Relaxed crystal structures

KVF6 (Fm-3m), relaxed in r2SCAN:
{"group": "Fm-3m", "cell": {"a": 8.852}, "sites": [["V", "4a", 0, 0, 0], ["K", "4b", 0.5, 0.5, 0.5], ["F", "24e", 0.2011, 0, 0]]}

KAcF4 (I41/amd), relaxed in r2SCAN:
{"group": "I4_1/amd", "origin": 2, "cell": {"a": 6.069, "c": 11.898}, "sites": [["K", "4a", 0, 0.75, 0.125], ["Ac", "4b", 0, 0.25, 0.375], ["F", "16f", 0.2765, 0, 0]]}

KAcF4 (P4/mmm), relaxed in r2SCAN:
{"group": "P4/mmm", "cell": {"a": 4.221, "c": 6.168}, "sites": [["Ac", "1a", 0, 0, 0], ["K", "1d", 0.5, 0.5, 0.5], ["F", "4i", 0, 0.5, 0.2232]]}

KF3 (R-3m), relaxed in HSE06:
{"group": "R-3m", "cell": {"a": 4.336, "c": 16.099}, "sites": [["K", "3a", 0, 0, 0], ["F", "3b", 0, 0, 0.5], ["F", "6c", 0, 0, 0.3956]]}

KAcF4 (P-6), relaxed in r2SCAN:
{"group": "P-6", "cell": {"a": 6.636, "c": 7.873}, "sites": [["Ac", "2g", 0, 0, 0.2534], ["Ac", "1c", "1/3", "2/3", 0], ["K", "1d", "1/3", "2/3", 0.5], ["K", "1e", "2/3", "1/3", 0], ["K", "1f", "2/3", "1/3", 0.5], ["F", "6l", 0.0368, 0.6337, 0.2252], ["F", "3j", -0.0002, 0.247, 0], ["F", "3k", -0.0111, 0.2353, 0.5]]}

KAcF4 (Pmn21), relaxed in r2SCAN:
{"group": "Pmn2_1", "cell": {"a": 3.993, "b": 6.942, "c": 7.607}, "sites": [["Ac", "2a", 0, -0.0239, 0.104], ["K", "2a", 0, 0.5056, 0.4028], ["F", "2a", 0, 0.63, 0.0828], ["F", "2a", 0, 0.1222, 0.4092], ["F", "2a", 0, 0.1501, 0.807], ["F", "2a", 0, 0.7988, 0.6213]]}
